Relaxed structures: P6322 Ni3N(0001) on Pmmn Cu3Al(100)

4 cells of Ni3N(0001) on 3 of Cu3Al(100), with [11-20] along [001]; the film is strained by −1.6% and −3.4% in the plane and +3.3% along its normal. The learned potential PET-MAD placed the film on the substrate, for up to three pairs of terminations. DFT then relaxed up to 6 Å on each side of the interface, with the rest of the substrate held and the rest of the film rigid, and the same atoms of each slab alone.

The interface (18 Al, 54 Cu, 24 N and 72 Ni atoms), relaxed in r2SCAN+rVV10:
168
Lattice="4.4982 0 0 0 15.2882 0 0 0 38.4" pbc="T T F"
Al 3.758 2.546 7.076
Al 3.758 7.642 7.076
Al 3.758 12.738 7.076
Cu 1.508 1.272 7.168
Cu 1.505 3.82 7.169
Cu 3.753 5.094 7.168
Cu 1.508 6.368 7.168
Cu 1.505 8.916 7.169
Cu 3.753 10.19 7.168
Cu 1.508 11.464 7.168
Cu 1.505 14.012 7.169
Cu 3.753 15.286 7.168
Al 0.734 -0.001 9.232
Cu 2.978 1.283 9.242
Cu 0.72 2.546 9.245
Cu 2.976 3.812 9.24
Al 0.734 5.096 9.232
Cu 2.978 6.379 9.242
Cu 0.72 7.642 9.245
Cu 2.976 8.908 9.24
Al 0.734 10.192 9.232
Cu 2.978 11.475 9.242
Cu 0.72 12.738 9.245
Cu 2.976 14.004 9.24
Cu 3.748 -0.001 11.309
Cu 1.504 1.27 11.312
Al 3.743 2.549 11.314
Cu 1.504 3.824 11.312
Cu 3.748 5.095 11.309
Cu 1.504 6.366 11.312
Al 3.743 7.645 11.314
Cu 1.504 8.92 11.312
Cu 3.748 10.191 11.309
Cu 1.504 11.462 11.312
Al 3.743 12.741 11.314
Cu 1.504 14.016 11.312
Al 0.736 0 13.404
Cu 2.979 1.277 13.388
Cu 0.755 2.546 13.396
Cu 2.979 3.819 13.396
Al 0.736 5.095 13.396
Cu 2.981 6.373 13.395
Cu 0.756 7.646 13.396
Cu 2.98 8.915 13.389
Al 0.734 10.192 13.405
Cu 2.978 11.47 13.398
Cu 0.755 12.74 13.387
Cu 2.979 14.01 13.398
Cu 3.745 0.001 15.485
Cu 1.511 1.264 15.492
Al 3.751 2.546 15.462
Cu 1.509 3.826 15.485
Cu 3.743 5.096 15.478
Cu 1.508 6.365 15.485
Al 3.751 7.646 15.463
Cu 1.509 8.927 15.494
Cu 3.742 10.191 15.488
Cu 1.506 11.461 15.495
Al 3.752 12.739 15.463
Cu 1.505 14.019 15.492
Cu 2.986 1.287 17.544
Cu 2.985 8.903 17.546
Cu 0.727 12.739 17.54
Al 0.737 0.003 17.61
Cu 0.731 2.55 17.551
Cu 2.979 3.813 17.56
Al 0.735 5.095 17.566
Cu 2.98 6.377 17.556
Cu 0.732 7.641 17.556
Al 0.735 10.188 17.609
Cu 2.979 11.477 17.561
Cu 2.98 14.001 17.554
Ni 0.004 1.301 19.579
Ni 2.195 2.569 19.575
Ni 4.457 3.807 19.558
Ni 2.222 5.098 19.572
Ni 4.445 6.375 19.557
Ni 2.209 7.61 19.576
Ni 0 8.902 19.579
Ni 2.195 10.225 19.581
Ni 4.439 11.438 19.574
Ni 2.238 12.746 19.578
Ni 4.428 14.034 19.568
Ni 2.219 15.247 19.577
N 2.973 1.28 20.589
N 0.713 5.094 20.62
N 2.968 8.91 20.588
N 0.726 12.742 20.59
Ni 1.46 1.297 21.7
Ni 3.741 2.55 21.723
Ni 1.46 3.802 21.723
Ni 3.701 5.12 21.709
Ni 1.49 6.376 21.712
Ni 3.709 7.629 21.73
Ni 1.459 8.939 21.7
Ni 3.744 10.191 21.71
Ni 1.461 11.452 21.722
Ni 3.714 12.76 21.707
Ni 1.503 14.017 21.709
Ni 3.717 15.278 21.721
N 0.727 0.003 22.792
N 2.968 3.827 22.802
N 0.721 7.656 22.798
N 2.97 11.469 22.792
Ni 4.482 1.297 23.889
Ni 2.186 2.548 23.884
Ni 4.481 3.799 23.875
Ni 2.231 5.123 23.891
Ni 4.44 6.373 23.882
Ni 2.234 7.623 23.872
Ni 4.481 8.947 23.893
Ni 2.19 10.192 23.879
Ni 4.482 11.446 23.872
Ni 2.231 12.764 23.889
Ni 4.441 14.015 23.879
Ni 2.237 15.265 23.871
N 2.97 1.273 24.964
N 0.721 5.095 24.964
N 2.97 8.917 24.964
N 0.721 12.739 24.964
Ni 1.46 1.297 26.047
Ni 3.709 5.12 26.047
Ni 1.46 8.942 26.047
Ni 3.709 12.764 26.047
Ni 3.755 2.551 26.053
Ni 1.461 3.802 26.065
Ni 1.505 6.373 26.053
Ni 3.71 7.624 26.065
Ni 3.755 10.195 26.053
Ni 1.461 11.446 26.065
Ni 1.505 14.017 26.053
Ni 3.71 15.268 26.065
N 0.724 0.004 27.141
N 2.973 3.826 27.141
N 0.724 7.648 27.141
N 2.973 11.47 27.141
Ni 4.473 1.3 28.226
Ni 2.193 2.539 28.216
Ni 4.491 3.801 28.211
Ni 2.224 5.122 28.226
Ni 4.442 6.361 28.216
Ni 2.242 7.623 28.211
Ni 4.473 8.944 28.226
Ni 2.193 10.183 28.216
Ni 4.491 11.446 28.211
Ni 2.224 12.766 28.226
Ni 4.442 14.005 28.216
Ni 2.242 15.268 28.211
N 2.97 1.272 29.335
N 0.721 5.094 29.335
N 2.97 8.916 29.335
N 0.721 12.738 29.335
Ni 1.437 1.272 30.4
Ni 3.734 2.576 30.418
Ni 1.489 3.789 30.418
Ni 3.686 5.094 30.4
Ni 1.485 6.399 30.418
Ni 3.738 7.611 30.418
Ni 1.437 8.916 30.4
Ni 3.734 10.22 30.418
Ni 1.489 11.433 30.418
Ni 3.686 12.738 30.4
Ni 1.485 14.043 30.418
Ni 3.738 15.255 30.418
N 0.712 0.007 31.365
N 2.961 3.829 31.365
N 0.712 7.651 31.365
N 2.961 11.474 31.365

The strained slab of P6322 Ni3N(0001) alone (24 N and 72 Ni atoms), relaxed in r2SCAN+rVV10:
96
Lattice="4.4982 0 0 0 15.2882 0 0 0 25.6" pbc="T T F"
Ni 0.047 1.274 6.943
Ni 2.181 2.598 6.929
Ni 4.445 3.761 6.932
Ni 2.296 5.096 6.943
Ni 4.43 6.42 6.929
Ni 2.196 7.584 6.931
Ni 0.047 8.918 6.942
Ni 2.181 10.242 6.929
Ni 4.445 11.405 6.932
Ni 2.296 12.74 6.943
Ni 4.43 14.064 6.929
Ni 2.196 15.228 6.931
N 2.984 1.274 7.804
N 0.735 5.096 7.804
N 2.984 8.918 7.804
N 0.735 12.74 7.804
Ni 1.476 1.302 9.024
Ni 3.746 2.536 9.03
Ni 1.449 3.81 9.037
Ni 3.725 5.124 9.024
Ni 1.497 6.358 9.029
Ni 3.698 7.632 9.037
Ni 1.476 8.947 9.024
Ni 3.746 10.18 9.03
Ni 1.449 11.454 9.037
Ni 3.725 12.769 9.024
Ni 1.497 14.002 9.03
Ni 3.698 15.276 9.037
N 0.721 0.006 10.083
N 2.97 3.828 10.083
N 0.721 7.65 10.083
N 2.97 11.472 10.083
Ni 4.477 1.297 11.192
Ni 2.194 2.549 11.185
Ni 4.48 3.805 11.178
Ni 2.228 5.119 11.192
Ni 4.444 6.371 11.185
Ni 2.231 7.627 11.178
Ni 4.477 8.941 11.192
Ni 2.194 10.193 11.185
Ni 4.481 11.449 11.178
Ni 2.228 12.763 11.192
Ni 4.444 14.015 11.185
Ni 2.231 15.271 11.178
N 2.971 1.273 12.267
N 0.722 5.095 12.267
N 2.971 8.917 12.267
N 0.722 12.739 12.267
Ni 1.461 1.298 13.349
Ni 3.71 5.12 13.349
Ni 1.461 8.942 13.349
Ni 3.71 12.764 13.349
Ni 3.755 2.551 13.356
Ni 1.462 3.803 13.367
Ni 1.506 6.373 13.356
Ni 3.711 7.625 13.367
Ni 3.755 10.195 13.356
Ni 1.462 11.447 13.367
Ni 1.506 14.017 13.356
Ni 3.711 15.269 13.367
N 0.725 0.004 14.443
N 2.974 3.826 14.443
N 0.725 7.648 14.443
N 2.974 11.47 14.443
Ni 4.474 1.301 15.529
Ni 2.194 2.54 15.519
Ni 4.492 3.802 15.513
Ni 2.225 5.123 15.529
Ni 4.443 6.362 15.519
Ni 2.243 7.624 15.513
Ni 4.474 8.945 15.529
Ni 2.194 10.184 15.519
Ni 4.492 11.446 15.513
Ni 2.225 12.767 15.529
Ni 4.443 14.006 15.519
Ni 2.243 15.268 15.513
N 2.971 1.272 16.637
N 0.722 5.094 16.637
N 2.971 8.916 16.637
N 0.722 12.738 16.637
Ni 1.438 1.272 17.702
Ni 3.735 2.577 17.72
Ni 1.49 3.789 17.721
Ni 3.687 5.094 17.702
Ni 1.486 6.399 17.72
Ni 3.739 7.611 17.721
Ni 1.438 8.916 17.702
Ni 3.735 10.221 17.72
Ni 1.49 11.433 17.721
Ni 3.687 12.738 17.702
Ni 1.486 14.043 17.72
Ni 3.739 15.255 17.721
N 0.713 0.008 18.667
N 2.962 3.83 18.667
N 0.713 7.652 18.667
N 2.962 11.474 18.667

The interface (18 Al, 54 Cu, 24 N and 72 Ni atoms), relaxed in r2SCAN+rVV10:
168
Lattice="4.4982 0 0 0 15.2882 0 0 0 38.4" pbc="T T F"
Al 3.758 2.546 7.469
Al 3.758 7.642 7.469
Al 3.758 12.738 7.469
Cu 1.508 1.272 7.561
Cu 1.505 3.82 7.562
Cu 3.753 5.094 7.561
Cu 1.508 6.368 7.561
Cu 1.505 8.916 7.562
Cu 3.753 10.19 7.561
Cu 1.508 11.464 7.561
Cu 1.505 14.012 7.562
Cu 3.753 15.286 7.561
Al 0.734 -0.001 9.625
Cu 2.978 1.283 9.635
Cu 0.72 2.546 9.639
Cu 2.976 3.812 9.633
Al 0.734 5.096 9.625
Cu 2.978 6.379 9.635
Cu 0.72 7.642 9.639
Cu 2.976 8.908 9.633
Al 0.734 10.192 9.625
Cu 2.978 11.475 9.635
Cu 0.72 12.738 9.639
Cu 2.976 14.004 9.633
Cu 3.748 -0.001 11.702
Cu 1.504 1.27 11.705
Al 3.743 2.549 11.707
Cu 1.504 3.824 11.705
Cu 3.748 5.095 11.702
Cu 1.504 6.366 11.705
Al 3.743 7.645 11.707
Cu 1.504 8.92 11.705
Cu 3.748 10.191 11.702
Cu 1.504 11.462 11.705
Al 3.743 12.741 11.707
Cu 1.504 14.016 11.705
Cu 2.984 1.279 13.786
Cu 0.761 2.544 13.782
Cu 2.974 3.82 13.785
Al 0.729 5.095 13.8
Cu 2.976 6.37 13.787
Cu 0.748 7.645 13.781
Cu 2.975 8.92 13.787
Al 0.731 10.194 13.801
Cu 2.974 11.468 13.786
Cu 0.762 12.744 13.787
Cu 2.983 14.009 13.79
Al 0.742 15.287 13.8
Al 3.759 2.558 15.838
Al 3.758 7.644 15.846
Al 3.76 12.727 15.84
Cu 3.743 0.001 15.868
Cu 1.514 1.277 15.884
Cu 1.511 3.836 15.882
Cu 3.74 5.107 15.885
Cu 1.512 6.372 15.877
Cu 1.513 8.915 15.879
Cu 3.74 10.181 15.886
Cu 1.513 11.449 15.887
Cu 1.514 14.01 15.889
Al 0.72 0 17.944
Cu 3.049 1.347 17.94
Cu 0.779 2.473 17.949
Al 0.74 5.115 17.936
Al 0.743 10.171 17.939
Cu 3.065 13.944 17.941
Cu 2.891 3.814 17.96
Cu 3.012 6.331 17.961
Cu 0.678 7.636 17.974
Cu 3.001 8.959 17.964
Cu 2.898 11.462 17.968
Cu 0.779 12.819 17.951
N 4.491 3.845 19.141
N 0.007 11.452 19.147
N 2.196 15.278 19.139
N 2.256 7.64 19.205
Ni 3.761 0.012 20.116
Ni 1.463 1.299 20.216
Ni 3.731 2.534 20.181
Ni 1.516 3.812 20.203
Ni 3.712 5.11 20.239
Ni 1.454 6.323 20.165
Ni 3.769 7.622 20.204
Ni 1.454 8.944 20.179
Ni 3.72 10.158 20.213
Ni 1.524 11.45 20.211
Ni 3.724 12.742 20.197
Ni 1.461 13.985 20.226
N 4.469 1.266 21.317
N 2.226 5.083 21.343
N 4.478 8.908 21.346
N 2.249 12.732 21.33
Ni 2.966 1.29 22.368
Ni 0.753 2.535 22.393
Ni 2.968 3.786 22.403
Ni 0.719 5.115 22.389
Ni 3.006 6.367 22.39
Ni 0.719 7.609 22.398
Ni 2.964 8.935 22.381
Ni 0.765 10.185 22.392
Ni 2.974 11.438 22.405
Ni 0.735 12.756 22.386
Ni 3.025 14.016 22.375
Ni 0.718 15.262 22.385
N 4.479 3.816 23.485
N 2.23 7.641 23.487
N 4.485 11.468 23.485
N 2.231 15.284 23.472
Ni 1.488 1.285 24.573
Ni 3.7 2.538 24.568
Ni 1.489 3.792 24.563
Ni 3.736 5.109 24.575
Ni 1.45 6.363 24.568
Ni 3.738 7.617 24.564
Ni 1.49 8.934 24.576
Ni 3.705 10.187 24.567
Ni 1.493 11.439 24.563
Ni 3.738 12.76 24.574
Ni 1.456 14.009 24.564
Ni 3.739 15.263 24.556
N 4.479 1.265 25.656
N 2.23 5.087 25.656
N 4.479 8.909 25.656
N 2.23 12.731 25.656
Ni 2.967 1.295 26.725
Ni 0.765 2.542 26.734
Ni 2.968 3.789 26.744
Ni 0.718 5.117 26.725
Ni 3.014 6.364 26.734
Ni 0.719 7.611 26.744
Ni 2.967 8.939 26.725
Ni 0.765 10.186 26.734
Ni 2.968 11.433 26.744
Ni 0.718 12.761 26.725
Ni 3.014 14.008 26.734
Ni 0.719 15.255 26.744
N 4.481 3.82 27.822
N 2.232 7.642 27.822
N 4.481 11.464 27.822
N 2.232 15.286 27.822
Ni 1.484 1.29 28.898
Ni 3.707 2.535 28.889
Ni 1.499 3.8 28.88
Ni 3.733 5.112 28.898
Ni 1.458 6.357 28.889
Ni 3.748 7.622 28.88
Ni 1.484 8.934 28.898
Ni 3.707 10.179 28.889
Ni 1.499 11.444 28.88
Ni 3.733 12.756 28.898
Ni 1.458 14.001 28.889
Ni 3.748 15.267 28.88
N 4.473 1.266 30.086
N 2.224 5.088 30.086
N 4.473 8.91 30.086
N 2.224 12.732 30.086
Ni 2.913 1.27 30.976
Ni 0.775 2.591 30.988
Ni 3.006 3.75 30.987
Ni 0.664 5.092 30.976
Ni 3.025 6.413 30.988
Ni 0.757 7.572 30.987
Ni 2.913 8.914 30.976
Ni 0.775 10.235 30.988
Ni 3.006 11.394 30.987
Ni 0.664 12.736 30.976
Ni 3.025 14.057 30.988
Ni 0.757 15.216 30.987

The strained slab of P6322 Ni3N(0001) alone (24 N and 72 Ni atoms), relaxed in r2SCAN+rVV10:
96
Lattice="4.4982 0 0 0 15.2882 0 0 0 25.6" pbc="T T F"
N 2.25 0 6.995
N 0.001 3.822 6.995
N 2.25 7.644 6.995
N 0.001 11.466 6.995
Ni 1.506 1.275 7.911
Ni 3.716 2.566 7.907
Ni 1.476 3.79 7.907
Ni 3.756 5.097 7.911
Ni 1.467 6.388 7.907
Ni 3.725 7.612 7.907
Ni 1.506 8.919 7.911
Ni 3.716 10.21 7.907
Ni 1.476 11.434 7.907
Ni 3.755 12.741 7.911
Ni 1.467 14.032 7.907
Ni 3.725 15.256 7.907
N 4.485 1.268 8.983
N 2.236 5.09 8.983
N 4.485 8.912 8.983
N 2.236 12.735 8.983
Ni 2.98 1.299 10.078
Ni 0.778 2.536 10.083
Ni 2.968 3.793 10.09
Ni 0.731 5.122 10.078
Ni 3.027 6.358 10.083
Ni 0.719 7.615 10.09
Ni 2.98 8.944 10.078
Ni 0.778 10.181 10.083
Ni 2.968 11.438 10.09
Ni 0.731 12.766 10.078
Ni 3.027 14.002 10.083
Ni 0.719 15.26 10.09
N 4.485 3.818 11.158
N 2.236 7.64 11.158
N 4.485 11.462 11.158
N 2.236 15.284 11.158
Ni 3.706 2.543 12.247
Ni 1.495 3.792 12.242
Ni 1.457 6.365 12.247
Ni 3.744 7.614 12.242
Ni 3.706 10.187 12.247
Ni 1.495 11.436 12.242
Ni 1.457 14.009 12.247
Ni 3.744 15.258 12.242
Ni 1.497 1.288 12.254
Ni 3.746 5.11 12.254
Ni 1.497 8.932 12.254
Ni 3.746 12.754 12.254
N 4.485 1.265 13.334
N 2.236 5.088 13.334
N 4.485 8.91 13.334
N 2.236 12.732 13.334
Ni 2.973 1.295 14.403
Ni 0.771 2.542 14.412
Ni 2.975 3.789 14.422
Ni 0.724 5.117 14.403
Ni 3.02 6.364 14.412
Ni 0.726 7.611 14.422
Ni 2.973 8.939 14.403
Ni 0.771 10.186 14.412
Ni 2.975 11.434 14.422
Ni 0.724 12.761 14.403
Ni 3.02 14.008 14.412
Ni 0.726 15.256 14.422
N 4.488 3.82 15.5
N 2.239 7.642 15.5
N 4.488 11.464 15.5
N 2.239 15.286 15.5
Ni 1.491 1.29 16.576
Ni 3.714 2.535 16.567
Ni 1.505 3.801 16.558
Ni 3.74 5.112 16.576
Ni 1.465 6.357 16.567
Ni 3.754 7.623 16.558
Ni 1.491 8.934 16.576
Ni 3.714 10.179 16.567
Ni 1.505 11.445 16.558
Ni 3.74 12.756 16.576
Ni 1.465 14.001 16.567
Ni 3.754 15.267 16.558
N 4.479 1.266 17.764
N 2.23 5.088 17.764
N 4.479 8.91 17.764
N 2.23 12.732 17.764
Ni 2.919 1.27 18.654
Ni 0.782 2.591 18.666
Ni 3.013 3.75 18.665
Ni 0.67 5.092 18.654
Ni 3.031 6.413 18.666
Ni 0.763 7.572 18.665
Ni 2.919 8.914 18.654
Ni 0.782 10.235 18.666
Ni 3.013 11.394 18.665
Ni 0.67 12.736 18.654
Ni 3.031 14.057 18.666
Ni 0.763 15.216 18.665
